Relaxed structures: amorphous Al38Hf32Sc16Ta14 oxide

A learned potential made each cell by melting and quenching, and DFT then relaxed it at 0 K.

A cell of the glass, with its volume free (Al13Hf11O63Sc6Ta5), relaxed in r2SCAN+rVV10:
98
Lattice="10.5469 0 0 0 10.5469 0 0 0 10.5469" pbc="T T T"
O 5.073 9.691 0.081
Ta 3.524 0.178 0.23
Al 10.477 6.775 0.406
Ta 0.987 3.69 0.485
Hf 9.28 9.625 0.916
Sc 7.768 3.199 0.95
O 3.971 1.764 1.157
O 9.734 3.374 1.237
O 1.104 1.938 1.263
O 8.445 0.908 1.524
O 5.644 3.672 1.453
O 2.588 4 1.534
O 2.538 9.845 1.457
O 10.496 8.042 1.646
O 7.583 8.68 1.599
O 0.53 5.502 1.671
Hf 5.938 5.663 1.672
O 7.75 5.142 2.165
O 10.521 10.338 2.445
O 2.544 7.216 2.544
Hf 10.232 1.796 2.684
O 5.743 7.524 2.714
Hf 1.359 8.888 2.822
Al 7.281 0.926 2.915
Sc 4.265 2.932 2.888
O 4.362 5.448 2.929
Hf 2.127 5.271 3.098
O 5.552 1.065 3.153
O 8.098 2.5 3.23
Sc 9.534 5.485 3.199
Al 4.109 7.441 3.4
O 0.627 3.403 3.676
O 8.798 7.266 3.741
Ta 7.324 8.309 3.712
O 3.008 1.449 3.793
O 3.66 9.14 3.925
O 7.747 10.113 3.888
Al 4.263 0.246 4.093
O 3.096 3.914 4.411
O 0.711 5.902 4.409
O 0.261 1.076 4.684
Al 7.688 3.396 4.679
O 5.925 3.631 4.751
O 0.945 8.621 4.758
O 8.855 4.651 4.901
O 3.71 6.709 4.968
Hf 1.781 2.394 5.094
O 6.382 7.887 5.292
Sc 4.548 4.942 5.498
O 4.67 0.686 5.737
O 7.837 2.075 5.88
Hf 2.574 8.013 6.008
Hf 0.016 10.005 6.045
Sc 10.495 5.077 6.084
O 8.869 8.956 6.218
Sc 5.867 2.165 6.479
O 2.113 9.92 6.509
O 1.54 3.902 6.665
Al 5.745 7.785 6.918
O 2.438 1.668 7.005
O 4.217 3.546 6.954
O 4.266 8.717 7.028
O 5.359 6.054 7.203
O 10.223 1.093 7.277
Al 8.868 2.304 7.267
O 2.192 6.685 7.329
Hf 3.772 0.131 7.473
O 9.519 3.87 7.482
O 6.748 3.537 7.694
O 10.231 6.309 7.702
Hf 8.859 7.929 7.924
O 0.169 8.928 7.856
O 5.874 0.763 7.994
O 7.84 6.101 8.032
Ta 2.732 3.249 8.126
O 6.77 8.34 8.25
Ta 6.224 5.02 8.64
Al 9.08 5.014 8.736
Al 1.258 6.125 8.692
O 8.643 1.787 8.985
Al 10.372 1.233 9.051
O 2.668 9.945 9.184
Al 7.107 0.912 9.257
O 3.704 1.774 9.255
O 0.976 2.547 9.331
O 2.156 4.686 9.325
Al 1.136 9.084 9.28
O 4.733 4.184 9.523
O 7.874 9.995 9.849
O 7.739 4.473 9.897
O 10.393 5.249 9.914
O 1.266 7.444 9.91
O 0.114 10.346 10.049
O 9.08 7.754 10.081
Hf 6.633 8.451 10.318
O 5.974 6.515 10.379
O 6.434 1.929 10.466
Al 4.901 2.757 10.53

A cell of the glass, with its volume free (Al14Hf12O65Sc5Ta5), relaxed in r2SCAN+rVV10:
101
Lattice="10.7542 0 0 0 10.7542 0 0 0 10.7542" pbc="T T T"
O 10.716 0.557 0.206
O 6.24 7.198 0.306
Sc 3.726 10.434 0.498
Hf 7.833 8.3 0.743
Ta 2.403 4.666 0.814
O 6.751 3.746 0.898
Ta 4.682 6.789 1.174
O 8.168 1.398 1.349
O 2.059 9.572 1.314
O 9.163 9.835 1.355
Al 8.298 3.11 1.572
O 9.8 5.486 1.634
O 3.828 3.321 1.81
O 2.642 6.336 1.861
O 4.286 8.549 1.915
Hf 0.376 10.329 1.979
O 1.301 3.791 2.081
Al 5.484 3.914 2.088
O 6.64 9.577 2.181
Al 2.308 8.115 2.366
O 4.107 0.421 2.562
O 5.292 5.642 2.581
O 0.495 8.189 2.572
Al 10.031 6.921 2.66
O 8.499 7.759 2.709
Al 10.545 4.362 2.804
O 1.402 1.04 2.957
Al 5.105 9.77 2.958
O 9.222 3.228 3.075
Hf 3.104 2.058 3.359
Hf 8.254 9.801 3.372
O 6.307 3.366 3.527
O 10.049 10.634 3.765
O 10.65 5.755 3.876
O 2.982 8.486 3.999
O 7.415 0.65 4.194
Sc 7.838 2.653 4.722
O 1.534 2.781 4.701
O 3.931 3.563 4.759
O 5.171 9.762 4.753
Sc 5.66 4.933 4.862
O 2.336 5.727 4.868
Hf 0.443 1.121 4.978
Al 3.349 9.965 5.126
O 3.621 1.031 5.197
O 7.586 8.976 5.164
O 1.563 10.175 5.159
O 4.826 6.806 5.306
Al 3.02 7.27 5.303
O 7.616 4.547 5.499
Al 0.469 6.1 5.504
Al 2.306 4.135 5.565
Al 6.533 10.751 5.588
O 9.549 1.976 5.862
O 9.559 6.595 6.042
O 6.364 1.737 6.121
O 1.317 7.552 6.073
Al 8.644 8.07 6.26
O 0.73 4.611 6.426
Hf 4.545 2.401 6.472
Hf 5.655 8.112 6.595
O 3.507 8.763 6.593
Hf 0.848 9.322 6.838
O 5.372 4.418 6.861
O 9.707 9.247 6.887
O 0.771 0.691 7.079
O 7.352 7.149 7.081
Hf 8.396 5.312 7.223
O 6.218 9.992 7.178
O 2.976 3.808 7.262
Al 9.67 2.081 7.637
O 8.38 3.286 7.942
O 4.292 1.404 8.159
O 4.873 7.098 8.21
Hf 1.205 4.526 8.419
O 10.105 5.377 8.408
O 2.557 6.213 8.364
Hf 4.322 5.05 8.47
O 0.389 2.677 8.593
O 1.637 9.377 8.729
O 9.561 0.705 8.795
Ta 3.221 8.121 8.848
Sc 5.868 0.15 9.011
O 7.473 5.318 9.117
Hf 0.939 0.77 9.161
O 5.342 3.449 9.367
O 4.399 9.541 9.393
O 7.335 1.547 9.548
Ta 7.277 3.506 9.645
Al 3.954 2.177 9.772
O 2.808 3.648 9.807
O 7.459 9.819 10.134
O 2.547 1.077 10.259
Sc 9.634 5.571 10.364
O 0.98 5.233 10.468
O 9.236 7.442 10.534
Ta 8.692 0.468 10.575
O 3.232 7.651 10.581
O 5.018 1.054 10.673
O 8.972 3.536 10.703
O 4.222 5.363 10.739

A cell of the glass, with its volume free (Al13Hf11O63Sc6Ta5), relaxed in r2SCAN+rVV10:
98
Lattice="10.337 0 0 0 10.337 0 0 0 10.337" pbc="T T T"
O 1.478 3.132 0.029
O 2.576 8.015 0.032
Hf 9.596 5.791 0.087
O 5.71 6.306 0.119
Ta 9.973 2.283 0.26
O 4.281 2.629 0.515
Sc 5.103 4.552 0.742
O 8.348 1.61 0.801
Hf 6.424 1.938 0.839
Hf 6.667 7.897 0.852
Sc 2.448 6.461 1.441
Sc 3.748 9.508 1.393
O 5.382 0.446 1.649
Sc 2.606 2.432 1.62
O 8.048 6.448 1.579
O 0.716 9.487 1.602
O 9.457 4.306 1.828
O 0.494 1.904 1.985
O 0.419 6.53 1.983
O 7.872 9.1 2.097
O 6.473 3.757 2.204
Al 7.863 4.846 2.437
O 4.252 5.616 2.396
O 5.474 8.449 2.44
Hf 9.617 8.308 2.502
O 2.688 0.59 2.634
O 2.014 4.448 2.575
O 2.887 8.039 2.605
Al 0.367 4.924 2.918
Al 0.916 0.484 2.963
Al 6.294 10.078 2.978
O 7.258 1.358 3.16
O 3.946 2.742 3.293
O 9.843 10.002 3.79
Ta 3.589 4.646 3.948
O 9.041 7.244 4.131
Hf 4.277 7.903 4.056
O 4.721 10.238 4.117
Al 3.389 1.256 4.206
O 7.918 4.562 4.172
Sc 6.569 3.065 4.281
Al 8.388 0.679 4.398
O 6.066 6.953 4.474
O 1.51 1.367 4.632
O 0.194 4.744 4.635
O 7.179 9.586 4.577
Al 7.513 7.897 4.702
O 3.272 6.314 4.799
O 5.155 4.319 5.096
O 2.685 3.735 5.441
O 9.533 1.425 5.648
O 7.127 1.482 5.648
O 2.152 9.404 5.587
O 4.221 1.716 5.79
Hf 8.934 5.633 5.784
O 4.563 8.522 5.984
Hf 5.463 0.134 6.074
Hf 0.785 3.284 6.065
Ta 0.773 0.203 6.295
O 7.759 7.445 6.369
Sc 5.786 6.481 6.509
O 7.216 5.071 6.736
Ta 4.316 3.537 6.895
O 9.481 4.065 6.905
Al 3.082 8.914 7.047
Al 8.246 0.888 7.06
O 10.155 6.854 7.054
O 9.464 9.774 7.107
O 1.267 1.698 7.238
O 5.939 2.933 7.421
O 6.956 9.974 7.406
O 1.68 4.569 7.529
O 4.522 5.3 7.648
O 2.739 7.291 7.735
Al 1.268 6.291 7.829
O 4.256 10.166 7.84
O 1.59 9.561 8.01
O 5.683 7.725 8.087
Hf 8.6 8.09 8.13
O 8.434 1.997 8.335
Hf 7.727 3.833 8.301
O 3.382 2.822 8.445
Al 5.899 9.566 8.84
O 8.292 6.233 9.019
Al 2.221 4.184 9.204
Hf 4.214 6.991 9.21
Al 4.014 1.385 9.361
O 5.743 0.943 9.497
O 1.058 5.782 9.571
O 7.469 8.897 9.646
O 0.145 0.693 9.733
O 9.362 3.928 9.699
O 10.093 8.113 9.726
Ta 1.177 9.444 9.905
O 6.592 3.689 9.975
O 3.378 5.258 10.132
O 4.965 8.743 10.202
O 2.807 0.396 10.283

A cell of the glass, with its volume free (Al13Hf11O63Sc6Ta5), relaxed in r2SCAN+rVV10:
98
Lattice="10.3842 0 0 0 10.3842 0 0 0 10.3842" pbc="T T T"
O 5.393 9.973 0.036
Al 10.339 3.465 0.137
Sc 4.759 5.709 0.106
O 1.72 2.84 0.418
O 1.572 0.011 0.49
O 7.385 7.451 0.498
Al 3.44 10.016 0.502
O 0.848 7.717 0.79
O 0.06 4.979 1.157
Hf 1.719 6.038 1.428
O 6.432 2.746 1.468
O 7.895 5.168 1.533
O 4.075 1.26 1.554
O 8.246 9.607 1.698
O 9.509 2.766 1.763
Sc 8.12 1.363 1.948
O 3.304 4.627 1.943
Sc 2.8 2.776 2.019
O 5.632 5.768 2.111
Al 7.226 6.795 2.136
O 3.598 9.317 2.169
Al 9.364 4.414 2.469
Al 6.58 4.156 2.563
O 2.883 6.895 2.884
O 6.542 0.471 3.082
O 8.777 7.094 3.063
Ta 4.744 0.236 3.191
Al 4.147 5.409 3.337
O 6.585 8.017 3.319
O 9.413 0.531 3.469
O 1.457 2.617 3.45
O 0.37 5.26 3.539
O 8.024 4.152 3.705
Al 2.857 8.475 3.716
Hf 8.437 9.103 3.668
O 5.295 3.927 3.801
O 1.737 9.931 4.005
Ta 0.646 1.071 4.304
O 4.179 1.55 4.382
Al 9.838 6.596 4.371
O 4.427 9.169 4.464
O 2.98 4.776 4.69
O 4.852 6.409 4.678
O 10 8.271 4.895
Al 5.216 2.798 5.144
Hf 1.112 4.073 5.111
O 9.91 2.653 5.154
Ta 5.931 7.947 5.16
O 2.252 7.604 5.348
O 7.207 9.561 5.329
O 6.82 2.139 5.599
Sc 8.179 3.776 5.738
O 9.747 5.501 5.745
O 1.773 2.048 5.875
O 10.364 0.238 5.954
O 7.301 7.038 6.04
Hf 3.409 6.138 6.17
Hf 1.091 8.972 6.4
O 2.837 9.814 6.634
Hf 6.975 0.502 6.837
O 4.468 2.9 6.756
O 4.879 7.696 6.835
O 6.66 4.599 6.906
O 1.739 5.09 6.885
Hf 3.291 1.251 7.227
O 5.106 0.286 7.306
Hf 0.106 1.845 7.301
O 9.541 3.676 7.365
O 8.608 1.166 7.704
O 4.32 5.29 7.804
Hf 10.173 5.634 7.793
Hf 6.464 6.448 7.854
O 0.744 7.671 7.989
Al 5.497 3.78 8.085
O 1.916 2.465 8.24
O 1.025 0.029 8.306
O 6.976 9.181 8.354
O 6.512 2.323 8.594
Sc 4.695 9.017 8.557
O 8.451 6.263 8.674
Sc 2.603 4.314 8.834
Al 8.311 2.152 9.178
O 0.658 4.676 9.224
O 5.294 7.276 9.349
O 3.505 0.905 9.381
O 6.346 5.001 9.431
O 10.174 1.919 9.492
O 2.964 8.72 9.634
Al 1.58 1.382 9.701
O 4.397 3.452 9.652
Ta 0.978 8.858 9.694
O 9.412 9.157 9.684
O 8.624 3.727 9.879
Al 7.943 5.288 10.125
O 2.811 5.875 10.155
Ta 7.635 9.228 10.217
Hf 5.48 1.744 10.315
O 7.6 0.948 10.355

A cell of the glass, with its volume free (Al14Hf12O65Sc5Ta5), relaxed in r2SCAN+rVV10:
101
Lattice="10.4971 0 0 0 10.4971 0 0 0 10.4971" pbc="T T T"
Al 9.183 0.808 0.198
O 8.361 3.671 0.177
O 3.461 5.297 0.223
O 4.172 7.672 0.163
O 4.801 10.354 0.267
O 9.455 7.61 0.423
O 6.828 8.883 0.416
O 10.314 9.994 0.441
Al 3.516 1.046 0.582
Al 6.922 2.679 0.717
O 0.964 6.288 1.035
Al 9.971 3.511 1.057
O 7.622 6.316 1.236
O 1.5 3.174 1.458
Hf 2.838 6.931 1.512
O 9.481 1.892 1.572
O 6.016 1.61 1.892
O 1.891 8.772 1.856
Al 0.219 9.392 2.001
Hf 6.178 10.083 1.981
O 6.644 3.872 2.103
O 2.997 0.904 2.235
Hf 9.524 6.469 2.231
Al 6.543 5.571 2.4
O 9.799 4.474 2.541
O 4.822 6.046 2.5
O 8.136 10.425 2.622
O 4.4 9.183 2.83
O 9.591 8.392 2.951
Al 2.762 9.81 3.023
O 0.614 0.088 3.32
Hf 2.28 2.502 3.358
O 4.122 3.431 3.399
Hf 9.305 1.338 3.501
O 2.621 6.775 3.508
O 6.668 8.688 3.536
O 7.8 6.141 3.562
Hf 6.028 2.71 3.702
O 2.024 4.45 3.979
Al 8.317 9.102 4.023
Ta 3.836 5.388 4.094
O 0.149 6.406 4.062
O 0.375 2.446 4.245
O 5.632 0.812 4.29
Al 5.127 8.58 4.336
O 8.025 2.591 4.392
Hf 0.077 4.475 4.65
O 5.949 4.845 4.648
O 2.381 9.027 4.591
Al 1.244 7.57 4.837
O 2.76 1.226 4.977
O 8.839 0.053 5.126
O 4.622 7.082 5.177
Ta 7.455 6.06 5.445
Hf 1.088 10.45 5.502
O 7.944 7.924 5.593
O 0.077 8.725 5.64
O 8.96 5.141 5.741
O 3.753 4.584 5.818
O 4.828 9.406 5.887
Sc 4.555 0.92 5.989
O 5.839 2.643 6.049
Sc 7.744 1.841 6.336
O 2.107 6.918 6.266
O 0.787 4.135 6.506
Al 5.31 4.279 6.551
Ta 3.576 8.184 6.833
Sc 8.788 9.176 6.961
O 0.357 0.882 7.104
O 6.691 5.247 7.081
O 2.273 9.633 7.144
Sc 2.453 5.016 7.29
O 7.488 0.256 7.461
O 8.569 3.118 7.65
Sc 0.134 2.797 8.032
O 3.921 6.677 7.967
O 4.413 4.198 8.126
O 4.969 1.182 8.154
O 10.122 8.659 8.392
O 4.545 9.067 8.424
O 7.386 8.489 8.472
O 2.131 3.058 8.556
Hf 7.689 4.442 8.909
Hf 0.856 10.203 8.886
Al 4.674 2.707 8.981
O 1.619 5.582 9.009
O 8.901 6.104 8.98
Hf 6.267 10.202 9.02
O 10.15 1.313 9.347
Hf 0.351 7.027 9.531
O 6.291 6.053 9.605
Al 4.529 6.232 9.569
O 1.879 8.334 9.564
O 6.207 3.193 9.666
O 2.509 0.191 9.94
Al 3.515 9.141 9.878
O 0.166 3.869 9.961
Ta 7.681 7.389 10.067
Ta 2.094 3.958 10.237
O 7.448 0.897 10.385
O 3.706 2.653 10.484

A cell of the glass, with its volume free (Al13Hf11O63Sc6Ta5), relaxed in r2SCAN+rVV10:
98
Lattice="10.6351 0 0 0 10.6351 0 0 0 10.6351" pbc="T T T"
Al 3.221 5.318 0.032
Sc 2.872 2.325 0.174
Al 8.898 6.368 0.306
O 5.17 9.554 0.283
O 2.31 8.595 0.374
O 9.515 4.756 0.522
O 7.061 6.645 0.673
O 6.677 1.428 0.786
Hf 4.156 8.027 0.827
O 9.412 10.372 0.816
O 1.112 1.623 0.892
Hf 0.819 10.244 0.986
Ta 0.021 3.442 1.074
O 2.172 4.098 1.074
Al 8.435 1.182 1.228
Al 5.805 2.888 1.231
O 3.554 6.002 1.654
O 4.16 2.295 1.769
O 9.152 7.171 1.954
O 9.315 2.536 2.07
O 2.693 10.551 2.221
Al 7.423 7.16 2.311
O 6.481 3.597 2.648
O 0.581 9.097 2.6
O 0.487 4.343 2.686
O 7.959 0.735 2.939
Ta 2.215 5.188 2.935
O 4.183 8.248 2.888
O 1.531 6.936 3.023
O 6.952 8.628 3.131
O 6.377 6.183 3.336
Al 10.279 7.656 3.29
Ta 3.592 1.23 3.36
Hf 2.361 8.888 3.546
Sc 7.994 2.64 3.718
Al 5.721 4.649 3.883
O 5.291 1.224 4.103
O 3.931 4.661 4.053
O 2.508 2.472 4.222
O 9.91 6.353 4.384
Hf 5.495 7.714 4.447
O 9.518 8.985 4.384
Hf 7.84 10.015 4.372
O 1.635 5.01 4.834
O 3.008 10.524 4.76
O 9.438 3.358 4.907
O 6.538 3.727 5.16
O 1.332 8.584 5.266
O 10.618 0.984 5.412
O 7.784 1.376 5.443
O 6.347 9.143 5.518
Al 2.954 4.035 5.618
Hf 10.335 5.001 5.616
O 3.834 8.005 5.595
O 5.661 6.19 5.817
Sc 1.882 1.434 6
Hf 5.776 1.855 6.045
Hf 10.478 9.71 6.138
Al 9.334 2.04 6.227
O 3.958 2.701 6.437
Al 2.662 9.042 6.431
O 8.462 9.834 6.506
O 8.493 6.16 6.565
O 1.362 3.3 6.684
Sc 7.142 4.666 6.903
O 3.13 5.191 7.034
O 1.725 10.406 7.048
O 5.431 0.237 7.126
O 9.097 3.534 7.368
Hf 4.433 6.711 7.353
Ta 6.768 9.541 7.509
O 6.549 2.812 7.635
O 0.182 5.785 7.557
O 10.591 8.334 7.642
O 9.756 1.129 7.826
O 2.84 8.054 7.918
O 5.733 8.105 8.018
Ta 9.174 6.975 8.128
O 5.678 5.23 8.244
Hf 1.584 4.569 8.302
O 8.24 8.565 8.623
Sc 5.001 3.25 8.729
Al 9.647 2.635 8.806
O 7.068 0.045 9.107
O 8.008 5.84 9.236
Hf 1.304 8.006 9.251
Sc 9.193 10.47 9.368
O 0.495 3.345 9.546
O 3.217 3.889 9.482
O 1.947 6.089 9.692
O 0.553 9.877 9.688
O 4.491 1.55 9.798
O 10.137 7.149 9.919
Al 6.248 5.723 9.954
O 4.562 6.531 10.067
O 9.02 1.883 10.231
Al 5.784 0.404 10.266
O 5.751 4.066 10.558
